Relaxed structures from a DFT study of interstitial S inside the layer in free-standing monolayer MoS2 (2H) under 2% biaxial compression

They can include metastable forms and reference structures, such as a clean host or a free molecule. Learned potentials proposed many of the starting structures, and made any amorphous part.

A slab (Mo36S73, charge +2), relaxed in r2SCAN+rVV10:
109
Lattice="18.6531 0 0 -9.3265 16.154 0 0 0 19" pbc="T T F"
S 0 1.941 7.841
S -6.091 12.491 7.841
S 6.091 12.491 7.84
S 3.124 1.817 7.918
S 6.227 1.8 7.907
S 9.327 1.8 7.899
S 12.427 1.8 7.906
S 15.53 1.817 7.918
S -1.568 4.529 7.899
S 1.569 4.529 7.899
S 4.675 4.492 7.898
S 7.777 4.484 7.899
S 10.876 4.484 7.899
S 13.979 4.492 7.898
S -3.107 7.18 7.889
S 0 7.189 7.888
S 3.107 7.18 7.889
S 6.219 7.167 7.898
S 9.327 7.169 7.906
S 12.435 7.167 7.898
S -4.634 9.838 7.898
S 4.634 9.838 7.898
S 7.76 9.847 7.918
S 10.893 9.848 7.918
S -1.545 9.866 7.888
S 1.546 9.866 7.887
S -3.065 12.555 7.898
S 0 12.562 7.889
S 3.066 12.555 7.897
S -4.636 15.258 7.918
S -1.544 15.263 7.898
S 1.545 15.263 7.898
S 4.637 15.258 7.918
S 9.327 12.493 7.952
S -7.711 15.292 7.953
S 7.711 15.292 7.952
Mo 3.171 0.035 9.504
Mo 6.24 0.002 9.486
Mo 9.327 0.007 9.479
Mo 12.414 0.002 9.486
Mo 15.483 0.035 9.503
Mo 0 0.348 9.521
Mo 4.677 2.709 9.486
Mo 7.779 2.695 9.481
Mo 10.875 2.695 9.481
Mo 13.977 2.709 9.486
Mo -1.558 2.756 9.492
Mo 1.559 2.756 9.492
Mo 0 5.412 9.477
Mo 3.122 5.403 9.476
Mo 6.225 5.38 9.479
Mo 9.327 5.377 9.481
Mo 12.429 5.38 9.48
Mo 15.532 5.403 9.477
Mo -1.551 8.078 9.471
Mo 1.552 8.078 9.471
Mo 4.654 8.056 9.476
Mo 7.764 8.057 9.486
Mo 10.89 8.057 9.486
Mo 14 8.056 9.476
Mo -6.164 10.733 9.491
Mo 6.164 10.733 9.491
Mo 9.327 10.698 9.503
Mo -3.084 10.755 9.476
Mo 0 10.766 9.47
Mo 3.085 10.755 9.476
Mo -7.47 13.287 9.521
Mo 7.47 13.287 9.52
Mo -4.605 13.433 9.492
Mo 4.606 13.433 9.491
Mo -1.531 13.463 9.476
Mo 1.532 13.463 9.476
S 9.327 14.359 9.671
S 3.129 1.836 11.07
S 6.232 1.802 11.062
S 9.327 1.799 11.062
S 12.422 1.802 11.062
S 15.524 1.836 11.07
S -1.57 4.546 11.063
S 1.57 4.546 11.063
S 4.673 4.501 11.062
S 7.776 4.485 11.062
S 10.878 4.485 11.062
S 13.98 4.5 11.062
S -3.102 7.183 11.058
S 0 7.195 11.056
S 3.103 7.183 11.058
S 6.211 7.164 11.062
S 9.327 7.163 11.062
S 12.443 7.164 11.062
S -4.62 9.829 11.062
S 4.62 9.829 11.062
S 7.746 9.833 11.07
S 10.907 9.833 11.07
S -1.54 9.863 11.056
S 1.541 9.863 11.055
S 9.326 12.447 11.121
S -3.05 12.548 11.062
S 3.05 12.548 11.062
S 0 12.556 11.058
S -7.67 15.315 11.122
S -4.617 15.253 11.07
S -1.537 15.258 11.062
S 1.538 15.258 11.061
S 4.617 15.252 11.07
S 7.67 15.314 11.122
S 0 1.986 11.16
S -6.051 12.468 11.16
S 6.052 12.468 11.159

A slab (Mo36S73), relaxed in r2SCAN+rVV10:
109
Lattice="18.6531 0 0 -9.3265 16.154 0 0 0 19" pbc="T T F"
S 0 2.172 7.74
S -7.446 15.067 7.741
S 7.448 15.068 7.741
S 3.146 1.816 7.994
S 6.242 1.797 8.034
S 12.411 1.798 8.034
S 15.507 1.816 7.994
S 4.679 4.506 8.034
S 13.975 4.506 8.035
S -1.587 4.572 7.998
S 1.588 4.572 7.997
S -3.113 7.202 8.048
S 0 7.212 8.041
S 3.114 7.202 8.048
S 7.763 9.848 8.035
S 10.891 9.848 8.035
S -4.645 9.855 8.048
S 4.647 9.856 8.048
S -6.16 12.492 7.998
S -3.08 12.547 8.041
S 3.081 12.547 8.041
S 6.161 12.493 7.997
S 9.327 12.52 7.994
S -4.572 15.242 7.997
S -1.531 15.249 8.048
S 1.533 15.249 8.048
S 4.574 15.242 7.997
S 9.327 1.794 8.054
S 7.778 4.49 8.054
S 10.876 4.49 8.054
S 6.218 7.179 8.054
S 9.327 7.173 8.054
S 12.436 7.179 8.055
S -1.548 9.875 8.055
S 1.549 9.875 8.054
S 0.001 12.557 8.054
Mo 0.001 0.001 8.324
Mo -1.564 2.749 9.526
Mo 1.565 2.749 9.526
Mo -7.728 13.424 9.526
Mo 7.729 13.424 9.526
Mo -6.163 16.133 9.526
Mo 6.165 16.134 9.526
Mo 9.327 -0.001 9.634
Mo 4.674 2.698 9.593
Mo 7.776 2.693 9.628
Mo 10.878 2.693 9.628
Mo 13.98 2.698 9.593
Mo -3.115 5.406 9.613
Mo 0.001 5.403 9.589
Mo 3.116 5.406 9.613
Mo 6.221 5.386 9.628
Mo 9.327 5.384 9.634
Mo 12.433 5.386 9.628
Mo -4.662 8.077 9.635
Mo -1.554 8.084 9.631
Mo 1.556 8.084 9.63
Mo 4.663 8.077 9.634
Mo 7.772 8.072 9.628
Mo 10.882 8.072 9.628
Mo -6.201 10.752 9.613
Mo -3.102 10.764 9.631
Mo 0.001 10.769 9.637
Mo 3.103 10.765 9.63
Mo 6.203 10.753 9.613
Mo 9.327 10.756 9.593
Mo -4.646 13.452 9.589
Mo -1.547 13.458 9.63
Mo 1.548 13.458 9.63
Mo 4.648 13.452 9.589
Mo -3.086 16.148 9.613
Mo 3.088 16.148 9.613
S 0.001 0 10.426
S 3.089 1.782 11.105
S 15.565 1.783 11.105
S 9.327 12.587 11.106
S 6.209 1.796 11.19
S 9.327 1.797 11.21
S 12.445 1.796 11.19
S -1.559 4.488 11.159
S 1.56 4.488 11.159
S 4.66 4.478 11.19
S 7.771 4.486 11.209
S 10.883 4.486 11.209
S 13.994 4.478 11.191
S -3.107 7.18 11.208
S 0.001 7.171 11.197
S 3.108 7.18 11.208
S 6.22 7.177 11.21
S 9.327 7.181 11.209
S 12.434 7.177 11.21
S -4.661 9.872 11.208
S -1.553 9.872 11.214
S 1.555 9.872 11.214
S 4.663 9.872 11.208
S 7.778 9.878 11.191
S 10.876 9.878 11.191
S -6.218 12.559 11.159
S -3.115 12.568 11.197
S 0.001 12.563 11.214
S 3.116 12.568 11.196
S 6.22 12.559 11.159
S -4.659 15.26 11.159
S -1.554 15.255 11.208
S 1.555 15.255 11.208
S 4.661 15.26 11.159
S 0 1.963 11.26
S -7.626 15.171 11.259
S 7.628 15.172 11.259

A slab (Mo36S73), relaxed in r2SCAN+rVV10:
109
Lattice="18.6531 0 0 -9.3265 16.154 0 0 0 19" pbc="T T F"
S 0.002 2.083 7.742
S 9.328 12.099 7.683
S -5.967 12.42 7.742
S 5.97 12.422 7.741
S -7.366 15.489 7.686
S 7.371 15.491 7.685
S 3.217 1.924 7.972
S 15.44 1.923 7.972
S -1.584 4.592 8.02
S 1.587 4.592 8.02
S 7.716 9.717 7.972
S 10.941 9.717 7.971
S -4.586 9.793 8.02
S 4.59 9.794 8.02
S -3.001 12.539 8.021
S 3.004 12.54 8.02
S -4.498 15.285 7.973
S 4.501 15.285 7.972
S 6.273 1.827 8.117
S 12.383 1.826 8.117
S 4.702 4.524 8.103
S 13.955 4.523 8.103
S 6.207 7.131 8.102
S 9.328 7.118 8.116
S 12.45 7.13 8.102
S -3.101 7.183 8.084
S 0.002 7.212 8.07
S 3.105 7.184 8.084
S -1.525 9.856 8.07
S 1.528 9.856 8.07
S 0.001 12.558 8.084
S 9.328 14.358 8.127
S -1.504 15.271 8.103
S 1.506 15.271 8.103
S 9.328 1.81 8.159
S 7.787 4.48 8.159
S 10.869 4.48 8.159
Mo 0.002 0.263 9.157
Mo -7.542 13.33 9.157
Mo 7.544 13.332 9.157
Mo 3.234 0.072 9.469
Mo 15.423 0.072 9.469
Mo -1.547 2.736 9.499
Mo 1.551 2.737 9.499
Mo 9.329 10.628 9.468
Mo -6.176 10.752 9.498
Mo 6.179 10.753 9.498
Mo -4.626 13.435 9.499
Mo 4.629 13.436 9.499
Mo 0.002 5.407 9.618
Mo -3.088 10.759 9.618
Mo 3.092 10.759 9.618
Mo 6.256 -0.001 9.658
Mo 9.328 0.002 9.717
Mo 12.4 -0.001 9.658
Mo 4.682 2.726 9.658
Mo 7.78 2.697 9.737
Mo 10.876 2.696 9.736
Mo 13.974 2.725 9.657
Mo -3.115 5.401 9.66
Mo 3.118 5.402 9.66
Mo 6.221 5.385 9.717
Mo 9.328 5.378 9.736
Mo 12.435 5.384 9.717
Mo 7.755 8.047 9.657
Mo 10.902 8.046 9.657
Mo -4.651 8.062 9.66
Mo -1.549 8.079 9.664
Mo 1.553 8.08 9.664
Mo 4.655 8.063 9.66
Mo 0.002 10.766 9.664
Mo -1.535 13.46 9.661
Mo 1.537 13.461 9.66
S 9.327 12.63 10.735
S -7.826 15.224 10.735
S 7.83 15.225 10.735
S 0.002 1.732 11.014
S -6.271 12.595 11.014
S 6.274 12.596 11.014
S 3.061 1.774 11.124
S 15.596 1.774 11.123
S 7.768 9.927 11.122
S 10.889 9.926 11.122
S -4.706 15.224 11.123
S 4.709 15.225 11.123
S -1.536 4.447 11.171
S 1.539 4.447 11.171
S -3.099 7.184 11.249
S 0.002 7.166 11.234
S 3.103 7.185 11.248
S -4.688 9.906 11.171
S -1.564 9.879 11.234
S 1.568 9.879 11.234
S 4.692 9.908 11.17
S -3.151 12.57 11.171
S 0.002 12.555 11.249
S 3.154 12.57 11.171
S 6.19 1.779 11.265
S 9.328 1.785 11.317
S 12.466 1.779 11.265
S 4.641 4.487 11.268
S 7.765 4.493 11.316
S 10.891 4.493 11.316
S 14.015 4.486 11.268
S 6.209 7.202 11.267
S 9.328 7.214 11.264
S 12.447 7.201 11.267
S -1.566 15.237 11.268
S 1.569 15.237 11.268

A slab (Mo36S73), relaxed in r2SCAN+rVV10:
109
Lattice="18.6531 0 0 -9.3265 16.154 0 0 0 19" pbc="T T F"
S 0.002 1.807 6.977
S 3.109 1.795 6.986
S 6.219 1.795 6.986
S 9.327 1.794 6.986
S 12.437 1.794 6.987
S 15.543 1.806 6.978
S -1.554 4.489 6.99
S 1.556 4.49 6.987
S 4.664 4.488 6.986
S 7.773 4.487 6.986
S 10.882 4.487 6.987
S 13.99 4.49 6.988
S -3.108 7.18 6.99
S 0 7.18 6.99
S 3.109 7.18 6.988
S 6.218 7.18 6.986
S 9.328 7.18 6.987
S 12.437 7.18 6.989
S -4.662 9.871 6.99
S -1.554 9.871 6.99
S 1.554 9.871 6.989
S 4.662 9.87 6.987
S 7.773 9.873 6.986
S 10.885 9.87 6.988
S -6.216 12.563 6.989
S -3.108 12.563 6.989
S 0 12.563 6.99
S 3.107 12.563 6.989
S 6.209 12.557 6.977
S 9.336 12.557 6.978
S -7.76 15.252 6.977
S -4.659 15.255 6.987
S -1.554 15.255 6.988
S 1.552 15.255 6.988
S 4.653 15.252 6.978
S 7.773 15.257 7
Mo 0.024 0.013 8.552
Mo 6.219 0 8.564
Mo 9.327 0 8.564
Mo 15.522 0.013 8.554
Mo -1.554 2.69 8.563
Mo 1.553 2.695 8.562
Mo 4.664 2.692 8.562
Mo 7.773 2.692 8.563
Mo 10.881 2.692 8.563
Mo 13.992 2.695 8.563
Mo -3.109 5.385 8.566
Mo 0.002 5.385 8.566
Mo 3.11 5.385 8.564
Mo 6.219 5.385 8.563
Mo 9.327 5.385 8.563
Mo 12.436 5.385 8.565
Mo -4.662 8.077 8.567
Mo -1.554 8.076 8.567
Mo 1.555 8.077 8.566
Mo 4.664 8.076 8.564
Mo 7.773 8.077 8.563
Mo 10.882 8.076 8.565
Mo -6.217 10.769 8.566
Mo -3.108 10.769 8.567
Mo 0.001 10.769 8.567
Mo 3.109 10.768 8.566
Mo 6.215 10.77 8.562
Mo 9.331 10.77 8.563
Mo 7.773 13.436 8.553
Mo -7.773 13.463 8.562
Mo -4.662 13.462 8.566
Mo -1.554 13.461 8.566
Mo 1.554 13.461 8.566
Mo 4.665 13.462 8.562
Mo -6.215 16.151 8.562
Mo 3.108 16.151 8.563
S 0.004 1.794 10.14
S 3.11 1.795 10.138
S 6.218 1.796 10.14
S 9.327 1.795 10.14
S 12.436 1.795 10.14
S 15.542 1.793 10.14
S -1.553 4.484 10.142
S 1.557 4.487 10.141
S 4.665 4.487 10.14
S 7.773 4.487 10.14
S 10.881 4.487 10.141
S 13.99 4.487 10.142
S -3.108 7.179 10.144
S 0.001 7.179 10.144
S 3.111 7.179 10.142
S 6.219 7.179 10.14
S 9.327 7.179 10.14
S 12.435 7.179 10.142
S -4.663 9.872 10.144
S -1.554 9.871 10.144
S 1.555 9.871 10.144
S 4.664 9.871 10.142
S 7.773 9.872 10.139
S 10.882 9.871 10.142
S -6.22 12.566 10.141
S -3.109 12.564 10.144
S 0.001 12.564 10.144
S 3.112 12.565 10.142
S 6.221 12.562 10.14
S 9.325 12.562 10.14
S -7.771 15.26 10.139
S -4.662 15.257 10.141
S -1.554 15.257 10.142
S 1.554 15.257 10.142
S 4.663 15.259 10.14
S 7.774 15.257 10.097
S 7.776 15.258 12.023

A slab (Mo36S73, charge +1, net moment 1 μB), relaxed in r2SCAN+rVV10:
109
Lattice="18.6531 0 0 -9.3265 16.154 0 0 0 19" pbc="T T F"
S 0.013 2.124 7.715
S -7.48 15.101 7.716
S 7.493 15.094 7.696
S 15.509 1.824 7.931
S 1.584 4.552 7.95
S 6.18 12.503 7.936
S 9.336 12.52 7.934
S 4.593 15.254 7.937
S 3.137 1.809 7.962
S 6.233 1.8 7.98
S 9.324 1.796 7.991
S 12.411 1.801 7.97
S -1.583 4.545 7.954
S 4.677 4.497 7.98
S 7.775 4.488 7.993
S 10.875 4.49 7.99
S 13.975 4.505 7.973
S -3.114 7.195 7.986
S 0 7.201 7.981
S 3.115 7.193 7.988
S 6.218 7.175 7.991
S 9.327 7.172 7.99
S 12.435 7.179 7.99
S 7.767 9.847 7.97
S 10.89 9.85 7.974
S -4.652 9.859 7.987
S -1.551 9.873 7.991
S 1.552 9.873 7.988
S 4.653 9.857 7.983
S -6.181 12.51 7.955
S -3.089 12.552 7.982
S 0 12.56 7.989
S 3.089 12.552 7.974
S -4.592 15.248 7.952
S -1.539 15.254 7.989
S 1.537 15.254 7.983
Mo 9.316 16.148 8.47
Mo 12.422 0.001 9.548
Mo -1.562 2.717 9.489
Mo 1.546 2.74 9.493
Mo 4.673 2.697 9.549
Mo 13.977 2.698 9.532
Mo 0.003 5.396 9.538
Mo 6.213 10.756 9.548
Mo 9.326 10.755 9.534
Mo -7.751 13.442 9.491
Mo 7.752 13.438 9.467
Mo -4.651 13.456 9.539
Mo 4.658 13.458 9.524
Mo -6.18 16.121 9.495
Mo 6.189 16.15 9.467
Mo 6.234 0 9.559
Mo 9.328 0.001 9.571
Mo 7.775 2.694 9.569
Mo 10.877 2.695 9.565
Mo -3.116 5.399 9.555
Mo 3.117 5.397 9.558
Mo 6.221 5.385 9.569
Mo 9.326 5.384 9.571
Mo 12.431 5.386 9.565
Mo -1.555 8.081 9.567
Mo 1.556 8.082 9.567
Mo 4.666 8.076 9.57
Mo 7.773 8.071 9.565
Mo 10.881 8.071 9.566
Mo 13.989 8.075 9.571
Mo -6.208 10.754 9.556
Mo -3.105 10.765 9.568
Mo 0.002 10.769 9.57
Mo 3.108 10.767 9.562
Mo -1.549 13.459 9.567
Mo 1.553 13.461 9.563
S 0.061 0.03 10.641
S 3.091 1.784 11.071
S 6.213 1.797 11.14
S 9.328 1.797 11.148
S 12.441 1.797 11.129
S 15.551 1.786 11.059
S -1.56 4.487 11.107
S 1.56 4.495 11.114
S 4.664 4.481 11.14
S 7.773 4.487 11.149
S 10.881 4.486 11.147
S 13.989 4.479 11.13
S -3.109 7.179 11.146
S 0 7.174 11.137
S 3.11 7.182 11.145
S 6.221 7.179 11.148
S 9.326 7.179 11.147
S 12.432 7.177 11.147
S -4.662 9.87 11.146
S -1.552 9.872 11.148
S 1.558 9.874 11.146
S 4.667 9.876 11.141
S 7.777 9.875 11.129
S 10.874 9.874 11.131
S -6.219 12.556 11.109
S -3.112 12.566 11.138
S 0.005 12.565 11.147
S 3.122 12.571 11.128
S 6.227 12.568 11.096
S 9.323 12.575 11.06
S -4.652 15.256 11.116
S -1.55 15.255 11.146
S 1.561 15.256 11.141
S 4.672 15.262 11.095
S 7.62 15.168 11.226
S -0.001 2.025 11.298
S -7.569 15.137 11.304

A slab (Mo36S73, charge +2), relaxed in HSE06:
109
Lattice="18.5239 0 0 -9.262 16.0422 0 0 0 19" pbc="T T F"
S 3.104 1.815 7.933
S 6.185 1.788 7.933
S 9.26 1.786 7.93
S 12.336 1.788 7.933
S 15.417 1.815 7.933
S -0.001 1.96 7.85
S -1.56 4.509 7.927
S 1.557 4.509 7.927
S 4.64 4.465 7.929
S 7.721 4.453 7.93
S 10.8 4.453 7.93
S 13.881 4.466 7.929
S -3.084 7.132 7.926
S -0.001 7.143 7.926
S 3.081 7.132 7.926
S 6.169 7.115 7.929
S 9.26 7.116 7.933
S 12.351 7.115 7.929
S -4.593 9.762 7.927
S -1.533 9.795 7.926
S 1.53 9.795 7.926
S 4.591 9.762 7.927
S 7.697 9.77 7.933
S 10.824 9.771 7.933
S -6.022 12.387 7.85
S 6.019 12.387 7.85
S 9.26 12.387 7.931
S -3.035 12.462 7.927
S -0.001 12.471 7.926
S 3.032 12.462 7.927
S -4.595 15.148 7.933
S 4.592 15.148 7.933
S -7.643 15.195 7.931
S -1.531 15.154 7.929
S 1.528 15.154 7.929
S 7.639 15.195 7.931
Mo 3.147 0.034 9.5
Mo 6.195 0.001 9.502
Mo 9.26 0.006 9.502
Mo 12.326 0.001 9.502
Mo 15.374 0.034 9.5
Mo -0.002 0.346 9.498
Mo -1.55 2.741 9.501
Mo 1.547 2.741 9.501
Mo 4.642 2.691 9.502
Mo 7.723 2.676 9.503
Mo 10.798 2.676 9.503
Mo 13.879 2.691 9.502
Mo 6.18 5.343 9.502
Mo 9.26 5.34 9.503
Mo 12.341 5.343 9.502
Mo -0.001 5.376 9.502
Mo 3.098 5.366 9.502
Mo 15.423 5.366 9.502
Mo -1.542 8.022 9.502
Mo 1.539 8.022 9.502
Mo 4.619 7.999 9.502
Mo 7.707 8 9.502
Mo 10.813 8.001 9.502
Mo 13.902 7.999 9.502
Mo 9.26 10.623 9.5
Mo -6.12 10.656 9.501
Mo -3.063 10.679 9.502
Mo -0.001 10.69 9.502
Mo 3.06 10.679 9.502
Mo 6.117 10.656 9.501
Mo -7.419 13.194 9.498
Mo 7.416 13.194 9.498
Mo -4.571 13.337 9.501
Mo 4.568 13.338 9.501
Mo -1.522 13.368 9.502
Mo 1.519 13.368 9.502
S 9.261 14.259 9.486
S 3.103 1.813 11.069
S 6.184 1.788 11.071
S 9.26 1.786 11.076
S 12.337 1.788 11.071
S 15.418 1.813 11.069
S -0.001 1.956 11.15
S -1.56 4.507 11.076
S 1.557 4.507 11.076
S 4.64 4.465 11.076
S 7.721 4.453 11.076
S 10.8 4.453 11.076
S 13.881 4.465 11.076
S -3.084 7.131 11.079
S -0.001 7.143 11.078
S 3.081 7.132 11.079
S 6.17 7.115 11.076
S 9.26 7.117 11.071
S 12.351 7.115 11.076
S -4.594 9.763 11.076
S -1.533 9.795 11.078
S 1.53 9.795 11.078
S 4.592 9.763 11.076
S 7.698 9.772 11.069
S 10.823 9.772 11.068
S -6.025 12.389 11.15
S 6.022 12.389 11.15
S 9.261 12.391 11.063
S -3.036 12.463 11.076
S -0.001 12.471 11.079
S 3.033 12.463 11.076
S -4.597 15.149 11.068
S 4.593 15.149 11.068
S -7.646 15.193 11.063
S -1.532 15.154 11.076
S 1.529 15.154 11.076
S 7.643 15.193 11.063

A slab (Mo36S73, charge +1, net moment 1 μB), relaxed in HSE06:
109
Lattice="18.5239 0 0 -9.262 16.0422 0 0 0 19" pbc="T T F"
S 0.013 2.102 7.712
S -7.435 15 7.715
S 7.446 14.993 7.693
S 15.404 1.812 7.93
S 1.571 4.514 7.947
S 6.142 12.422 7.934
S 9.273 12.436 7.933
S -4.568 15.145 7.949
S 4.568 15.15 7.935
S 3.115 1.797 7.957
S 6.189 1.787 7.973
S 9.259 1.783 7.983
S 12.327 1.788 7.964
S -1.57 4.506 7.953
S 4.643 4.466 7.973
S 7.721 4.458 7.985
S 10.801 4.46 7.982
S 13.88 4.474 7.968
S -3.091 7.143 7.981
S 0 7.149 7.976
S 3.093 7.142 7.982
S 6.175 7.127 7.983
S 9.263 7.124 7.982
S 12.35 7.13 7.984
S -4.622 9.793 7.982
S -1.541 9.805 7.985
S 1.541 9.805 7.982
S 4.622 9.791 7.977
S 7.713 9.782 7.964
S 10.815 9.784 7.969
S -6.144 12.43 7.954
S -3.07 12.467 7.977
S 0 12.474 7.983
S 3.071 12.467 7.969
S -1.53 15.149 7.982
S 1.529 15.149 7.977
Mo 9.248 16.037 8.528
Mo 6.188 0.001 9.545
Mo 12.338 0.002 9.535
Mo -1.548 2.692 9.48
Mo 1.533 2.714 9.48
Mo 4.641 2.679 9.533
Mo 10.802 2.676 9.549
Mo 13.881 2.68 9.52
Mo -3.094 5.359 9.543
Mo 0.003 5.357 9.526
Mo 3.095 5.358 9.544
Mo 7.719 8.016 9.549
Mo -6.167 10.683 9.544
Mo 3.087 10.694 9.548
Mo 6.171 10.684 9.535
Mo 9.261 10.681 9.521
Mo -7.702 13.356 9.482
Mo -4.621 13.365 9.528
Mo 1.543 13.368 9.548
Mo 4.628 13.366 9.512
Mo 7.702 13.351 9.457
Mo -6.145 16.012 9.484
Mo 6.152 16.039 9.457
Mo 9.264 0.002 9.555
Mo 7.721 2.675 9.553
Mo 6.177 5.348 9.553
Mo 9.262 5.347 9.555
Mo 12.345 5.349 9.551
Mo -4.632 8.02 9.557
Mo -1.544 8.024 9.553
Mo 1.545 8.025 9.552
Mo 4.633 8.021 9.555
Mo 10.805 8.017 9.551
Mo -3.084 10.692 9.554
Mo 0.002 10.695 9.555
Mo -1.539 13.367 9.553
S 0.06 0.028 10.699
S 3.072 1.774 11.05
S 15.442 1.776 11.04
S 9.258 12.486 11.041
S 6.171 1.786 11.116
S 9.263 1.785 11.124
S 12.354 1.785 11.107
S 13.891 4.449 11.109
S -1.548 4.453 11.087
S 1.549 4.461 11.092
S 4.632 4.451 11.116
S 7.719 4.456 11.124
S 10.805 4.456 11.122
S -3.087 7.129 11.123
S 0.001 7.124 11.115
S 3.089 7.132 11.122
S 6.178 7.13 11.124
S 9.262 7.13 11.123
S 12.346 7.128 11.124
S -4.63 9.803 11.124
S -1.542 9.804 11.125
S 1.547 9.806 11.123
S 4.634 9.808 11.117
S 7.723 9.806 11.107
S 10.798 9.806 11.11
S -6.178 12.473 11.089
S -3.091 12.48 11.116
S 0.004 12.478 11.123
S 3.101 12.485 11.106
S 6.185 12.483 11.076
S -4.623 15.153 11.094
S -1.54 15.151 11.123
S 1.55 15.151 11.118
S 4.642 15.157 11.075
S 7.568 15.064 11.226
S 0.004 2.009 11.299
S -7.515 15.037 11.307

A slab (Mo36S73), relaxed in HSE06:
109
Lattice="18.5239 0 0 -9.262 16.0422 0 0 0 19" pbc="T T F"
S 0.001 2.157 7.739
S -7.394 14.964 7.739
S 7.396 14.964 7.739
S 3.127 1.805 7.993
S 6.2 1.785 8.035
S 12.326 1.785 8.035
S 15.399 1.805 7.993
S -1.574 4.536 7.999
S 1.576 4.536 7.999
S 4.646 4.476 8.035
S 13.88 4.476 8.035
S 0.001 7.161 8.043
S 7.709 9.782 8.035
S 10.817 9.782 8.035
S -6.121 12.411 7.999
S 6.123 12.411 7.999
S 9.263 12.433 7.994
S -3.06 12.462 8.043
S 3.062 12.462 8.043
S -4.546 15.139 7.999
S 4.548 15.139 7.999
S 9.263 1.782 8.055
S 7.724 4.459 8.055
S 10.802 4.459 8.055
S 6.175 7.131 8.056
S 9.263 7.124 8.055
S 12.351 7.131 8.056
S -3.091 7.151 8.05
S 3.093 7.151 8.05
S -4.614 9.789 8.05
S -1.537 9.807 8.057
S 1.539 9.807 8.057
S 4.616 9.789 8.05
S 0.001 12.471 8.057
S -1.522 15.144 8.05
S 1.524 15.144 8.05
Mo 0.001 0.001 8.374
Mo -1.549 2.723 9.516
Mo 1.551 2.723 9.516
Mo -7.678 13.339 9.516
Mo 7.68 13.339 9.516
Mo -6.128 16.023 9.516
Mo 6.13 16.023 9.516
Mo 9.263 0 9.627
Mo 4.642 2.68 9.585
Mo 7.723 2.675 9.621
Mo 10.803 2.675 9.621
Mo 13.884 2.68 9.585
Mo 6.178 5.35 9.621
Mo 9.263 5.348 9.626
Mo 12.347 5.35 9.621
Mo -3.092 5.366 9.606
Mo 0.001 5.364 9.583
Mo 3.094 5.366 9.606
Mo -4.63 8.022 9.628
Mo -1.543 8.028 9.624
Mo 1.545 8.028 9.624
Mo 4.632 8.022 9.628
Mo 7.719 8.018 9.621
Mo 10.807 8.018 9.621
Mo -6.16 10.681 9.606
Mo -3.081 10.691 9.624
Mo 0.001 10.695 9.631
Mo 3.083 10.691 9.624
Mo 6.162 10.681 9.606
Mo 9.263 10.683 9.585
Mo -4.616 13.361 9.583
Mo -1.537 13.366 9.624
Mo 1.539 13.366 9.624
Mo 4.618 13.361 9.583
Mo -3.068 16.038 9.606
Mo 3.07 16.038 9.606
S 0.001 0.001 10.477
S 3.069 1.772 11.088
S 15.457 1.772 11.088
S -1.546 4.452 11.142
S 1.548 4.452 11.142
S -6.179 12.478 11.142
S 6.181 12.478 11.142
S 9.263 12.5 11.088
S -4.633 15.156 11.142
S 4.635 15.156 11.142
S 6.166 1.784 11.175
S 9.263 1.786 11.194
S 12.36 1.784 11.175
S 4.629 4.447 11.175
S 13.897 4.447 11.175
S 7.718 4.455 11.193
S 10.808 4.455 11.193
S -3.085 7.129 11.193
S 0.001 7.12 11.182
S 3.087 7.129 11.193
S 6.178 7.129 11.194
S 9.263 7.132 11.193
S 12.348 7.129 11.194
S -4.63 9.805 11.193
S -1.543 9.804 11.199
S 1.545 9.804 11.199
S 4.632 9.805 11.193
S 7.726 9.811 11.175
S 10.8 9.811 11.175
S -3.095 12.483 11.182
S 0.001 12.478 11.199
S 3.097 12.483 11.182
S -1.544 15.151 11.192
S 1.546 15.151 11.192
S 0.001 1.942 11.261
S -7.579 15.071 11.261
S 7.581 15.071 11.261
